Relaxed structures from a DFT study of these cases:
- a 2-atom Mn cluster on graphene
- a single Mn adatom on graphene
- a 3-atom Mn cluster on graphene
- a 4-atom Mn cluster on graphene
- a 5-atom Mn cluster on graphene
- a 6-atom Mn cluster on graphene

They can include metastable forms and reference structures, such as a clean host or a free molecule. Learned potentials proposed many of the starting structures, and made any amorphous part.

A slab (C50Mn, net moment 5.7 μB), relaxed in r2SCAN+rVV10:
51
Lattice="12.2745 0 0 6.1372 10.63 0 0 0 18.5" pbc="T T F"
C 2.456 -0.001 2.004
C 4.908 -0.001 2.006
C 1.232 0.708 2
C 3.682 0.709 2.006
C 6.133 0.708 2.003
C 8.584 0.704 1.993
C 11.055 0.702 1.984
C 1.232 2.127 2.003
C 3.682 2.125 2.005
C 6.133 2.127 2
C 8.584 2.132 1.983
C 11.056 2.131 1.992
C 2.457 2.836 2.006
C 4.909 2.835 2.004
C 7.356 2.84 1.995
C 9.818 2.845 1.983
C 12.283 2.84 2.002
C 2.456 4.253 2.006
C 4.909 4.253 2.003
C 7.362 4.256 1.996
C 9.819 4.262 1.994
C 12.277 4.255 2.002
C 3.683 4.961 2.006
C 6.135 4.962 2.001
C 8.59 4.965 1.996
C 11.049 4.965 2
C 13.504 4.962 2.006
C 3.683 6.377 2.004
C 6.138 6.378 2.001
C 8.592 6.38 2
C 11.047 6.379 2.003
C 13.501 6.378 2.006
C 4.91 7.085 2.001
C 7.364 7.086 2.001
C 9.819 7.087 2.003
C 12.275 7.086 2.006
C 14.729 7.085 2.004
C 4.912 8.5 1.996
C 7.367 8.503 2.001
C 9.819 8.504 2.006
C 12.273 8.503 2.006
C 14.728 8.5 2.001
C 6.14 9.209 1.996
C 8.592 9.212 2.004
C 11.046 9.212 2.006
C 13.499 9.209 2.003
C 15.957 9.203 1.996
C 6.146 10.625 1.995
C 13.494 10.625 2.003
C 15.958 10.62 1.984
Mn 9.822 1.423 4.04

A slab (C50Mn, net moment 5.7 μB), relaxed in PBEsol:
51
Lattice="12.294 0 0 6.147 10.6469 0 0 0 18.5294" pbc="T T F"
C 2.46 -0.001 2.004
C 4.916 -0.001 2.007
C 1.234 0.709 2.004
C 3.688 0.711 2.006
C 6.143 0.709 2.009
C 8.598 0.705 2.011
C 11.073 0.703 1.998
C 1.233 2.13 2.008
C 3.688 2.129 2.006
C 6.143 2.13 2.005
C 8.598 2.136 1.998
C 11.072 2.134 2.011
C 2.46 2.84 2.007
C 4.916 2.84 2.004
C 7.368 2.845 2.001
C 9.834 2.85 1.998
C 12.302 2.844 2.013
C 2.459 4.259 2.007
C 4.917 4.259 2.002
C 7.374 4.263 1.998
C 9.835 4.269 2.002
C 12.297 4.262 2.009
C 3.688 4.968 2.003
C 6.145 4.97 1.998
C 8.604 4.973 1.998
C 11.066 4.972 2.005
C 13.525 4.969 2.007
C 3.688 6.387 2.001
C 6.147 6.389 1.997
C 8.606 6.391 1.998
C 11.065 6.389 2.004
C 13.523 6.388 2.006
C 4.918 7.096 1.998
C 7.376 7.098 1.997
C 9.835 7.099 2.002
C 12.295 7.098 2.006
C 14.753 7.097 2.003
C 4.92 8.514 1.996
C 7.378 8.516 1.998
C 9.835 8.518 2.003
C 12.293 8.517 2.007
C 14.751 8.514 2.004
C 6.15 9.223 1.996
C 8.607 9.227 2.001
C 11.064 9.227 2.007
C 13.521 9.224 2.008
C 15.983 9.217 2
C 6.156 10.641 2.001
C 13.515 10.642 2.013
C 15.984 10.636 1.997
Mn 9.837 1.418 4.005

A slab (C50Mn, net moment 5.7 μB), relaxed in rev-vdW-DF2:
51
Lattice="12.3195 0 0 6.1598 10.669 0 0 0 18.5679" pbc="T T F"
C 2.465 -0.001 2.011
C 4.926 -0.001 2.014
C 1.236 0.711 2.008
C 3.696 0.712 2.013
C 6.156 0.71 2.011
C 8.617 0.707 2.006
C 11.095 0.705 1.993
C 1.235 2.135 2.011
C 3.696 2.133 2.013
C 6.156 2.134 2.008
C 8.617 2.14 1.992
C 11.094 2.138 2.005
C 2.465 2.846 2.013
C 4.927 2.846 2.011
C 7.384 2.85 2.001
C 12.327 2.849 2.011
C 9.854 2.854 1.992
C 2.465 4.268 2.014
C 4.927 4.268 2.01
C 7.389 4.271 2.001
C 9.855 4.277 2
C 12.322 4.27 2.011
C 3.696 4.979 2.012
C 6.158 4.98 2.006
C 8.622 4.982 2.001
C 11.089 4.982 2.008
C 13.553 4.98 2.013
C 3.696 6.401 2.01
C 6.16 6.402 2.006
C 8.623 6.403 2.006
C 11.088 6.403 2.011
C 13.551 6.402 2.013
C 4.928 7.111 2.006
C 7.391 7.112 2.006
C 9.855 7.113 2.01
C 12.32 7.112 2.013
C 14.783 7.112 2.011
C 4.929 8.532 2.002
C 7.393 8.534 2.006
C 9.855 8.535 2.012
C 12.318 8.534 2.014
C 14.782 8.532 2.008
C 6.162 9.243 2.002
C 8.624 9.246 2.01
C 11.087 9.246 2.014
C 13.549 9.244 2.011
C 16.016 9.238 2.001
C 6.167 10.664 2.001
C 13.544 10.665 2.012
C 16.017 10.66 1.993
Mn 9.858 1.424 4.085

A slab (C50Mn2, net moment 11 μB), relaxed in r2SCAN+rVV10:
52
Lattice="12.2745 0 0 6.1372 10.63 0 0 0 18.5" pbc="T T F"
C 0.005 0.006 2.001
C 2.458 0.002 2.011
C 4.912 0.001 2.008
C 7.364 0.003 1.997
C 9.82 0.008 1.992
C 1.229 0.709 2.01
C 3.682 0.708 2.012
C 6.135 0.708 2.006
C 8.588 0.712 2
C 11.048 0.712 2.001
C 1.228 2.127 2.011
C 3.685 2.126 2.01
C 6.14 2.127 2.008
C 8.593 2.129 2.008
C 11.048 2.129 2.01
C 2.454 2.832 2.009
C 4.909 2.832 2.008
C 7.362 2.834 2.008
C 9.817 2.834 2.01
C 12.274 2.833 2.011
C 2.454 4.248 2
C 4.914 4.249 2
C 7.367 4.252 2.005
C 9.82 4.253 2.011
C 12.273 4.251 2.009
C 3.682 4.953 1.991
C 6.138 4.957 1.996
C 8.59 4.96 2.008
C 11.043 4.959 2.01
C 13.496 4.955 2
C 3.687 6.375 1.97
C 6.143 6.376 1.987
C 8.594 6.378 2.006
C 11.046 6.378 2.008
C 13.496 6.376 1.993
C 4.916 7.081 1.975
C 7.367 7.086 1.997
C 9.818 7.086 2.008
C 12.267 7.086 2.001
C 14.722 7.085 1.972
C 4.918 8.505 1.974
C 7.372 8.505 2.001
C 9.822 8.504 2.008
C 12.272 8.505 1.996
C 14.724 8.509 1.975
C 6.143 9.215 1.994
C 8.593 9.213 2.009
C 11.045 9.213 2.006
C 13.496 9.215 1.987
C 15.952 9.216 1.972
Mn 15.206 6.537 4.401
Mn 16.675 8.999 4.41

A slab (C50Mn2, net moment 11 μB), relaxed in r2SCAN+rVV10:
52
Lattice="12.2745 0 0 6.1372 10.63 0 0 0 18.5" pbc="T T F"
C 0.001 0.001 2.012
C 2.452 0.004 2.001
C 4.911 0.008 1.979
C 7.369 0.008 1.983
C 9.823 0.002 2.004
C 1.224 0.709 2.011
C 3.677 0.713 1.997
C 6.139 0.714 1.989
C 8.592 0.71 1.999
C 11.046 0.709 2.011
C 1.229 2.128 2.012
C 3.683 2.13 2.008
C 6.139 2.129 2.004
C 8.594 2.128 2.006
C 11.048 2.127 2.01
C 2.452 2.834 2.012
C 4.908 2.835 2.009
C 7.364 2.835 2.008
C 9.818 2.834 2.009
C 12.272 2.833 2.01
C 2.458 4.252 2.011
C 4.912 4.253 2.014
C 7.366 4.253 2.011
C 9.819 4.252 2.006
C 12.276 4.251 2.003
C 3.682 4.958 2.012
C 6.136 4.959 2.014
C 8.59 4.958 2.007
C 11.044 4.957 1.999
C 13.501 4.954 2.003
C 3.688 6.376 2.009
C 6.139 6.378 2.014
C 8.592 6.377 2.003
C 11.044 6.373 1.985
C 13.506 6.372 1.988
C 4.91 7.086 2.013
C 7.362 7.085 2.009
C 9.814 7.08 1.987
C 12.272 7.079 1.967
C 14.734 7.082 1.995
C 4.913 8.505 2.012
C 7.363 8.504 2.009
C 9.815 8.502 1.98
C 12.278 8.504 1.952
C 14.738 8.506 1.988
C 6.136 9.213 2.013
C 8.584 9.213 1.997
C 11.041 9.214 1.959
C 13.505 9.216 1.966
C 15.961 9.215 2.004
Mn 13.155 7.971 4.312
Mn 10.672 9.395 4.452

A slab (C50Mn2, net moment 11 μB), relaxed in r2SCAN+rVV10:
52
Lattice="12.2745 0 0 6.1372 10.63 0 0 0 18.5" pbc="T T F"
C 0.004 0.002 2.005
C 2.457 0 2.012
C 4.91 0.002 2.005
C 7.362 0.007 1.989
C 9.825 0.007 1.99
C 1.227 0.708 2.012
C 3.68 0.707 2.012
C 6.131 0.711 2.004
C 8.591 0.714 1.996
C 11.05 0.711 2.005
C 1.229 2.126 2.013
C 3.685 2.126 2.012
C 6.138 2.129 2.011
C 8.593 2.131 2.009
C 11.049 2.128 2.012
C 2.454 2.831 2.011
C 4.908 2.833 2.012
C 7.362 2.835 2.011
C 9.819 2.835 2.012
C 12.274 2.833 2.013
C 2.456 4.247 2
C 4.914 4.251 2.006
C 7.366 4.254 2.012
C 9.821 4.254 2.013
C 12.273 4.25 2.008
C 3.683 4.954 1.995
C 6.136 4.959 2.007
C 8.59 4.96 2.013
C 11.044 4.959 2.008
C 13.498 4.954 1.996
C 3.69 6.375 1.976
C 6.141 6.378 2.002
C 8.593 6.379 2.011
C 11.046 6.378 2.002
C 13.498 6.375 1.977
C 4.915 7.086 1.987
C 7.365 7.086 2.007
C 9.816 7.086 2.008
C 12.266 7.085 1.987
C 14.727 7.081 1.956
C 4.919 8.505 1.983
C 7.368 8.504 2.007
C 9.819 8.504 2.007
C 12.269 8.504 1.986
C 14.731 8.508 1.95
C 6.139 9.212 1.999
C 8.591 9.212 2.01
C 11.043 9.212 2.001
C 13.494 9.214 1.969
C 15.961 9.214 1.968
Mn 14.731 9.427 4.336
Mn 14.738 6.56 4.428

A slab (C50Mn2, net moment 11 μB), relaxed in r2SCAN+rVV10:
52
Lattice="12.2745 0 0 6.1372 10.63 0 0 0 18.5" pbc="T T F"
C 0.001 0.002 2.006
C 2.453 0.008 1.992
C 4.914 0.009 1.993
C 7.367 0.001 2.007
C 9.821 -0.001 2.012
C 1.222 0.711 2.006
C 3.681 0.716 1.998
C 6.14 0.712 2.007
C 8.59 0.706 2.012
C 11.045 0.705 2.012
C 1.229 2.129 2.012
C 3.683 2.133 2.01
C 6.138 2.129 2.013
C 8.593 2.124 2.013
C 11.05 2.124 2.012
C 2.451 2.837 2.012
C 4.908 2.836 2.013
C 7.364 2.832 2.013
C 9.819 2.829 2.01
C 12.272 2.832 2.012
C 7.362 4.249 2.007
C 9.821 4.245 1.998
C 12.28 4.25 2.006
C 2.457 4.255 2.012
C 4.911 4.255 2.012
C 3.681 4.961 2.012
C 6.135 4.959 2.007
C 8.588 4.952 1.993
C 11.049 4.953 1.993
C 13.501 4.96 2.007
C 3.684 6.38 2.011
C 6.137 6.379 2.001
C 8.589 6.374 1.972
C 11.054 6.374 1.973
C 13.505 6.379 2.002
C 4.908 7.086 2.007
C 7.357 7.086 1.984
C 9.818 7.082 1.951
C 12.279 7.086 1.986
C 14.729 7.086 2.008
C 4.91 8.504 2.008
C 7.36 8.505 1.986
C 9.822 8.509 1.951
C 12.282 8.505 1.984
C 14.732 8.505 2.007
C 6.134 9.212 2.002
C 8.585 9.216 1.972
C 11.051 9.217 1.971
C 13.502 9.212 2.001
C 15.956 9.21 2.011
Mn 9.798 6.39 4.391
Mn 9.787 9.261 4.377

A slab (C50Mn2, net moment 10.8 μB), relaxed in r2SCAN+rVV10:
52
Lattice="12.2745 0 0 6.1372 10.63 0 0 0 18.5" pbc="T T F"
C 0.004 0.005 1.999
C 2.457 0 2.008
C 4.91 0 2.007
C 7.363 0.003 1.998
C 9.818 0.007 1.994
C 1.23 0.71 2.007
C 3.683 0.709 2.009
C 6.136 0.709 2.005
C 8.589 0.712 2.001
C 11.049 0.713 1.999
C 1.227 2.127 2.008
C 3.683 2.125 2.008
C 6.138 2.126 2.007
C 8.591 2.128 2.007
C 11.047 2.127 2.007
C 2.455 2.833 2.006
C 4.91 2.833 2.007
C 7.364 2.835 2.007
C 9.818 2.835 2.008
C 12.275 2.834 2.008
C 2.453 4.247 1.999
C 4.913 4.248 2
C 7.366 4.251 2.005
C 9.819 4.252 2.009
C 12.272 4.25 2.006
C 3.684 4.954 1.993
C 6.139 4.958 1.997
C 8.592 4.96 2.006
C 11.045 4.96 2.008
C 13.497 4.956 1.998
C 3.686 6.373 1.979
C 6.142 6.375 1.99
C 8.593 6.377 2.005
C 11.044 6.376 2.006
C 13.495 6.376 1.993
C 4.918 7.082 1.981
C 7.369 7.087 1.998
C 9.819 7.087 2.007
C 12.268 7.087 2
C 14.723 7.087 1.98
C 4.917 8.504 1.981
C 7.371 8.504 2
C 9.82 8.503 2.007
C 12.271 8.504 1.997
C 14.722 8.509 1.981
C 6.145 9.215 1.994
C 8.595 9.214 2.007
C 11.046 9.213 2.005
C 13.497 9.215 1.99
C 15.953 9.218 1.98
Mn 15.201 6.538 4.4
Mn 16.678 8.994 4.408

A slab (C50Mn2, net moment 10.8 μB), relaxed in r2SCAN+rVV10:
52
Lattice="12.2745 0 0 6.1372 10.63 0 0 0 18.5" pbc="T T F"
C -0.001 0 2.01
C 2.451 0.003 2
C 4.909 0.007 1.984
C 7.368 0.006 1.986
C 9.822 0.002 2.002
C 1.226 0.71 2.008
C 3.679 0.713 1.998
C 6.14 0.714 1.99
C 8.594 0.711 1.998
C 11.048 0.71 2.009
C 1.227 2.127 2.01
C 3.682 2.129 2.008
C 6.138 2.128 2.003
C 8.592 2.128 2.005
C 11.046 2.126 2.009
C 2.454 2.835 2.011
C 4.91 2.836 2.008
C 7.366 2.836 2.007
C 9.82 2.835 2.008
C 12.274 2.833 2.009
C 12.274 4.249 2.002
C 2.456 4.251 2.01
C 4.91 4.252 2.012
C 7.364 4.252 2.01
C 9.817 4.251 2.005
C 3.684 4.959 2.011
C 6.138 4.96 2.012
C 8.591 4.959 2.007
C 11.046 4.957 1.998
C 13.502 4.954 2.002
C 3.685 6.376 2.007
C 6.137 6.378 2.013
C 8.59 6.376 2.003
C 11.043 6.372 1.986
C 13.504 6.372 1.989
C 4.912 7.087 2.011
C 7.363 7.086 2.008
C 9.816 7.081 1.99
C 12.274 7.079 1.971
C 14.736 7.083 1.994
C 4.912 8.504 2.01
C 7.362 8.503 2.008
C 9.813 8.502 1.985
C 12.276 8.503 1.959
C 14.736 8.506 1.989
C 6.137 9.213 2.011
C 8.586 9.214 1.999
C 11.044 9.215 1.965
C 13.508 9.217 1.971
C 15.962 9.216 2.002
Mn 13.152 7.972 4.326
Mn 10.687 9.385 4.46

A slab (C50Mn2, net moment 1.2 μB), relaxed in r2SCAN+rVV10:
52
Lattice="12.2745 0 0 6.1372 10.63 0 0 0 18.5" pbc="T T F"
C 0.006 0.003 2.012
C 2.456 0 2.009
C 4.906 -0.001 1.994
C 7.356 0.004 1.964
C 9.832 0.008 2.011
C 1.231 0.711 2.012
C 3.681 0.71 2.005
C 6.128 0.712 1.989
C 8.591 0.719 1.975
C 11.063 0.719 2.011
C 1.23 2.127 2.011
C 3.682 2.126 2.007
C 6.134 2.129 1.995
C 8.593 2.139 2
C 11.053 2.13 2.007
C 2.457 2.836 2.01
C 4.909 2.836 2.003
C 7.363 2.839 1.998
C 9.821 2.838 2.006
C 12.278 2.837 2.009
C 2.455 4.251 2.006
C 4.911 4.253 2.006
C 7.364 4.254 2.005
C 9.819 4.254 2.006
C 12.275 4.253 2.005
C 3.683 4.96 2.004
C 6.137 4.96 2.006
C 8.592 4.961 2.006
C 11.047 4.96 2.003
C 13.502 4.959 2.003
C 3.683 6.374 1.999
C 6.138 6.377 2.009
C 8.591 6.377 2.007
C 11.043 6.376 1.994
C 13.499 6.375 1.994
C 4.913 7.084 2.005
C 7.365 7.086 2.011
C 9.817 7.085 1.999
C 12.269 7.082 1.984
C 14.728 7.076 1.992
C 4.921 8.498 2.01
C 7.366 8.503 2.013
C 9.816 8.502 1.997
C 12.262 8.496 1.977
C 14.728 8.493 1.966
C 6.141 9.212 2.015
C 8.591 9.213 2.007
C 11.041 9.21 1.984
C 13.49 9.205 1.982
C 15.964 9.206 1.983
Mn 14.806 9.962 3.813
Mn 13.363 9.254 5.631

A slab (C50Mn2, net moment 10.7 μB), relaxed in r2SCAN+rVV10:
52
Lattice="12.2745 0 0 6.1372 10.63 0 0 0 18.5" pbc="T T F"
C 2.456 0.003 2.003
C 4.91 0.001 2.014
C 7.363 0.002 2.011
C 9.819 0.007 1.997
C 12.276 0.005 1.987
C 1.23 0.711 1.998
C 3.684 0.709 2.01
C 6.137 0.709 2.015
C 8.591 0.711 2.009
C 11.047 0.712 1.994
C 1.227 2.127 2.003
C 3.682 2.125 2.008
C 6.137 2.126 2.013
C 8.592 2.127 2.012
C 11.047 2.128 2.003
C 2.455 2.833 2.005
C 4.91 2.832 2.008
C 7.365 2.833 2.012
C 9.819 2.835 2.009
C 12.275 2.835 2.004
C 2.454 4.25 2
C 4.909 4.248 1.997
C 7.366 4.249 2.006
C 9.821 4.252 2.009
C 12.274 4.251 2.006
C 3.681 4.954 1.992
C 6.138 4.954 1.992
C 8.594 4.958 2.005
C 11.047 4.96 2.008
C 13.501 4.959 2.001
C 3.679 6.372 1.975
C 6.139 6.371 1.979
C 8.598 6.375 2
C 11.048 6.377 2.009
C 13.498 6.375 2
C 4.909 7.083 1.967
C 7.37 7.085 1.994
C 9.822 7.087 2.006
C 12.273 7.087 2.008
C 14.723 7.083 1.987
C 7.369 8.511 1.989
C 9.822 8.504 2.008
C 12.272 8.504 2.011
C 14.723 8.507 1.994
C 17.185 8.51 1.965
C 6.14 9.221 1.978
C 8.596 9.216 2.001
C 11.047 9.213 2.013
C 13.497 9.216 2.006
C 15.955 9.219 1.981
Mn 16.067 7.845 4.313
Mn 6.564 7.335 4.479

A slab (C50Mn2, net moment 10.7 μB), relaxed in PBEsol:
52
Lattice="12.294 0 0 6.147 10.6469 0 0 0 18.5294" pbc="T T F"
C 0 0 2.008
C 2.456 0.002 2.007
C 4.917 0.007 2
C 7.38 0.006 1.993
C 9.837 0.002 2.001
C 1.228 0.711 2.009
C 3.685 0.714 2.006
C 6.15 0.715 1.995
C 8.607 0.713 1.997
C 11.066 0.711 2.005
C 1.23 2.13 2.008
C 3.688 2.132 2.008
C 6.148 2.131 2
C 8.606 2.131 1.999
C 11.064 2.13 2.003
C 2.458 2.84 2.009
C 4.917 2.84 2.006
C 7.377 2.84 2.001
C 9.835 2.84 2.001
C 12.294 2.838 2.005
C 2.46 4.258 2.01
C 4.918 4.258 2.009
C 7.376 4.259 2.003
C 9.833 4.258 1.999
C 12.294 4.256 2.002
C 3.689 4.967 2.011
C 6.147 4.968 2.007
C 8.604 4.967 2.001
C 11.063 4.966 1.998
C 13.523 4.963 2.006
C 3.691 6.386 2.012
C 6.147 6.388 2.009
C 8.604 6.386 2
C 11.06 6.382 1.993
C 13.526 6.381 2.004
C 4.919 7.098 2.011
C 7.375 7.097 2.006
C 9.832 7.093 1.996
C 12.293 7.09 1.993
C 14.758 7.095 2.01
C 4.919 8.517 2.01
C 7.374 8.516 2.008
C 9.828 8.515 2
C 12.296 8.516 1.991
C 14.76 8.519 2.003
C 6.147 9.228 2.009
C 8.6 9.229 2.006
C 11.061 9.23 1.995
C 13.529 9.232 1.992
C 15.988 9.231 2.005
Mn 13.18 7.985 4.33
Mn 10.816 9.332 4.469

A slab (C50Mn2, net moment 10.7 μB), relaxed in rev-vdW-DF2:
52
Lattice="12.3195 0 0 6.1598 10.669 0 0 0 18.5679" pbc="T T F"
C 0 0 2.012
C 2.461 0.001 2.008
C 4.927 0.007 2.002
C 7.394 0.005 2
C 9.857 0.001 2.008
C 1.231 0.712 2.012
C 3.693 0.715 2.005
C 6.162 0.716 2.001
C 8.625 0.713 2.005
C 11.088 0.712 2.012
C 1.232 2.134 2.012
C 3.696 2.136 2.009
C 6.16 2.137 2.007
C 8.624 2.135 2.009
C 11.087 2.134 2.012
C 2.463 2.845 2.012
C 4.927 2.846 2.01
C 7.393 2.846 2.009
C 9.856 2.844 2.011
C 12.319 2.845 2.012
C 2.465 4.266 2.011
C 4.928 4.268 2.014
C 7.391 4.268 2.012
C 9.854 4.266 2.008
C 12.32 4.266 2.008
C 3.696 4.978 2.012
C 6.16 4.979 2.014
C 8.623 4.977 2.009
C 11.086 4.977 2.005
C 13.552 4.974 2.006
C 3.699 6.4 2.009
C 6.16 6.401 2.013
C 8.621 6.4 2.007
C 11.084 6.397 2
C 13.554 6.397 2.001
C 4.929 7.113 2.012
C 7.391 7.113 2.01
C 9.852 7.109 2.001
C 12.318 7.107 1.996
C 14.788 7.11 2.003
C 4.929 8.535 2.011
C 7.389 8.534 2.009
C 9.85 8.532 2.002
C 12.321 8.534 1.998
C 14.789 8.536 2
C 6.16 9.247 2.011
C 8.619 9.247 2.005
C 11.084 9.249 2.006
C 16.019 9.248 2.006
C 13.556 9.251 1.996
Mn 13.227 7.99 4.491
Mn 10.843 9.351 4.625

A slab (C50Mn2, net moment 2 μB), relaxed in PBEsol:
52
Lattice="12.294 0 0 6.147 10.6469 0 0 0 18.5294" pbc="T T F"
C 14.752 8.508 1.943
C 0.005 0.003 2.013
C 2.459 0.001 2.015
C 4.912 0.003 2.012
C 7.365 0.009 2.001
C 9.848 0.01 1.997
C 1.232 0.712 2.013
C 3.685 0.711 2.014
C 6.13 0.718 2.012
C 8.606 0.72 1.958
C 11.082 0.719 2.01
C 1.232 2.131 2.01
C 3.686 2.13 2.012
C 6.141 2.132 2.006
C 8.606 2.144 2.005
C 11.071 2.132 2.005
C 2.459 2.84 2.009
C 4.914 2.841 2.01
C 7.376 2.843 2.008
C 9.835 2.844 2.008
C 12.297 2.842 2.006
C 2.459 4.258 2.003
C 4.917 4.259 2.009
C 7.376 4.261 2.01
C 9.835 4.261 2.007
C 12.294 4.259 2.003
C 3.688 4.967 2.003
C 6.147 4.968 2.009
C 8.606 4.97 2.009
C 11.064 4.968 2.004
C 13.524 4.967 1.998
C 3.688 6.384 1.997
C 6.15 6.386 2.007
C 8.606 6.388 2.009
C 11.062 6.386 1.999
C 13.523 6.384 1.99
C 4.923 7.095 2
C 7.378 7.096 2.011
C 9.833 7.097 2.006
C 12.288 7.096 1.989
C 14.753 7.084 1.987
C 4.935 8.508 2.007
C 7.379 8.516 2.013
C 9.832 8.516 2.009
C 12.277 8.509 1.996
C 6.152 9.224 2.013
C 8.606 9.227 2.014
C 11.06 9.224 2.006
C 13.511 9.218 1.99
C 15.993 9.219 1.994
Mn 14.761 9.924 3.61
Mn 13.989 9.877 5.627

A slab (C50Mn2, net moment 1.8 μB), relaxed in rev-vdW-DF2:
52
Lattice="12.3195 0 0 6.1598 10.669 0 0 0 18.5679" pbc="T T F"
C 8.624 0.72 1.948
C 14.783 8.527 1.947
C 0.006 0.003 2.025
C 2.464 0 2.023
C 4.923 0.002 2.008
C 7.383 0.009 1.988
C 9.865 0.009 2.006
C 1.235 0.714 2.025
C 3.694 0.713 2.017
C 6.146 0.718 2
C 11.104 0.72 2.019
C 1.234 2.136 2.021
C 3.695 2.136 2.016
C 6.155 2.135 1.998
C 8.624 2.146 1.99
C 11.093 2.136 2.009
C 2.465 2.847 2.018
C 4.926 2.847 2.009
C 7.391 2.848 1.999
C 9.857 2.848 2.003
C 12.323 2.847 2.016
C 2.464 4.268 2.012
C 4.928 4.268 2.012
C 7.391 4.269 2.009
C 9.856 4.268 2.009
C 12.319 4.268 2.012
C 3.696 4.978 2.01
C 6.16 4.979 2.012
C 8.623 4.979 2.012
C 11.088 4.978 2.011
C 13.551 4.978 2.009
C 3.696 6.398 2.003
C 6.161 6.4 2.015
C 8.623 6.4 2.018
C 11.085 6.399 2.007
C 13.55 6.398 1.998
C 4.932 7.111 2.008
C 7.392 7.111 2.02
C 9.853 7.111 2.015
C 12.314 7.11 1.997
C 14.782 7.101 1.989
C 4.943 8.528 2.017
C 7.394 8.533 2.024
C 9.853 8.533 2.016
C 12.306 8.528 2.001
C 6.164 9.244 2.024
C 8.623 9.246 2.023
C 11.082 9.244 2.009
C 13.542 9.238 1.989
C 16.024 9.238 2.003
Mn 14.799 9.954 3.695
Mn 13.957 9.965 5.719

A slab (C50Mn3, net moment 4 μB), relaxed in r2SCAN+rVV10:
53
Lattice="12.2745 0 0 6.1372 10.63 0 0 0 18.5" pbc="T T F"
C 4.92 0.004 1.975
C 7.37 0.002 2.007
C 9.819 -0.001 1.998
C 1.217 0.703 1.964
C 3.688 0.713 1.961
C 6.146 0.713 1.992
C 8.592 0.709 2.003
C 11.042 0.706 1.984
C 3.692 2.132 1.965
C 6.143 2.129 1.985
C 8.592 2.126 2.003
C 11.038 2.122 1.991
C 13.496 2.122 1.96
C 2.461 2.838 1.96
C 4.916 2.838 1.972
C 7.365 2.836 1.998
C 9.814 2.833 2.007
C 12.264 2.83 1.974
C 2.464 4.259 1.975
C 4.915 4.255 1.985
C 7.364 4.252 2.004
C 9.815 4.252 2.019
C 12.265 4.255 2.024
C 3.691 4.966 1.992
C 6.138 4.96 1.998
C 8.588 4.958 2.016
C 11.036 4.963 2.036
C 13.504 4.97 2.025
C 3.686 6.382 2.007
C 6.137 6.378 2.003
C 8.589 6.374 2.02
C 11.045 6.377 2.045
C 13.505 6.389 2.036
C 4.91 7.087 2.003
C 7.361 7.082 2.007
C 9.816 7.075 2.036
C 12.277 7.088 2.045
C 14.732 7.091 2.02
C 7.357 8.498 1.992
C 9.817 8.495 2.025
C 12.286 8.502 2.036
C 14.733 8.507 2.016
C 17.183 8.504 1.998
C 6.132 9.209 1.984
C 8.583 9.206 1.975
C 11.056 9.21 2.025
C 13.507 9.213 2.02
C 15.957 9.213 2.003
C 8.586 10.627 1.96
C 18.406 10.626 1.971
Mn 13.456 3.621 4.035
Mn 9.854 9.844 4.036
Mn 2.442 1.414 4.758

A slab (C50Mn3, net moment 4 μB), relaxed in r2SCAN+rVV10:
53
Lattice="12.2745 0 0 6.1372 10.63 0 0 0 18.5" pbc="T T F"
C 0.012 0.01 1.999
C 2.46 0.003 2.015
C 4.909 0.003 2.019
C 7.358 0.009 2.013
C 9.822 0.013 1.99
C 1.239 0.715 2.006
C 3.682 0.71 2.016
C 6.124 0.714 2.018
C 8.585 0.72 1.977
C 11.055 0.72 1.968
C 1.234 2.131 1.996
C 3.685 2.129 2.009
C 6.135 2.13 2.008
C 8.592 2.138 1.991
C 11.052 2.138 1.985
C 2.457 2.836 2
C 4.908 2.836 2.007
C 7.362 2.837 2.001
C 9.819 2.839 1.992
C 12.276 2.838 1.99
C 2.457 4.253 1.995
C 4.911 4.253 2.002
C 7.366 4.254 2.003
C 9.82 4.255 1.998
C 12.275 4.254 1.993
C 3.682 4.958 1.996
C 6.136 4.959 2.003
C 8.59 4.959 2.003
C 11.045 4.959 1.997
C 13.501 4.958 1.992
C 3.684 6.374 1.992
C 6.14 6.375 2.002
C 8.594 6.377 2.009
C 11.045 6.376 2.001
C 13.499 6.374 1.989
C 4.91 7.075 1.993
C 7.367 7.083 2.009
C 9.817 7.084 2.01
C 12.268 7.082 1.996
C 14.724 7.074 1.985
C 4.918 8.493 1.982
C 7.378 8.499 2.017
C 9.82 8.502 2.016
C 12.263 8.498 2.006
C 14.722 8.491 1.974
C 6.144 9.205 2.011
C 8.593 9.21 2.019
C 11.042 9.21 2.017
C 13.491 9.202 1.998
C 15.955 9.201 1.996
Mn 14.584 9.893 3.971
Mn 17.26 9.951 3.958
Mn 15.928 10.039 6.131

A slab (C50Mn3, net moment 4 μB), relaxed in r2SCAN+rVV10:
53
Lattice="12.2745 0 0 6.1372 10.63 0 0 0 18.5" pbc="T T F"
C 0.006 0.004 1.992
C 2.456 0.001 2.001
C 4.907 0.002 2.004
C 7.355 0.004 2.004
C 9.828 0.013 1.976
C 1.229 0.709 1.998
C 3.679 0.708 2.005
C 6.125 0.714 2.011
C 8.593 0.721 2.003
C 11.054 0.716 1.99
C 1.229 2.127 2.001
C 3.682 2.125 2.009
C 6.136 2.129 2.013
C 8.593 2.141 2.008
C 11.05 2.131 1.996
C 2.453 2.831 2.005
C 4.907 2.833 2.013
C 7.362 2.838 2.012
C 9.819 2.84 2
C 12.274 2.835 1.999
C 2.455 4.247 2.004
C 4.911 4.249 2.013
C 7.367 4.254 2.01
C 9.821 4.256 2.003
C 12.274 4.252 2
C 3.68 4.946 2.01
C 6.138 4.958 2.011
C 8.592 4.961 2.006
C 11.045 4.96 2.001
C 13.498 4.955 1.999
C 3.68 6.366 2.006
C 6.15 6.372 2.006
C 8.596 6.378 2.002
C 11.046 6.378 2
C 13.494 6.371 1.994
C 4.92 7.082 2.001
C 7.368 7.084 1.999
C 9.818 7.086 2
C 12.268 7.083 1.997
C 14.72 7.073 1.981
C 4.927 8.505 1.974
C 7.371 8.505 1.994
C 9.82 8.504 2
C 12.265 8.501 1.994
C 14.721 8.499 1.997
C 6.147 9.216 1.988
C 8.593 9.213 1.999
C 11.041 9.212 1.999
C 13.486 9.212 1.979
C 15.966 9.217 1.994
Mn 16.034 7.705 3.952
Mn 14.725 10.03 3.956
Mn 15.386 8.872 6.135
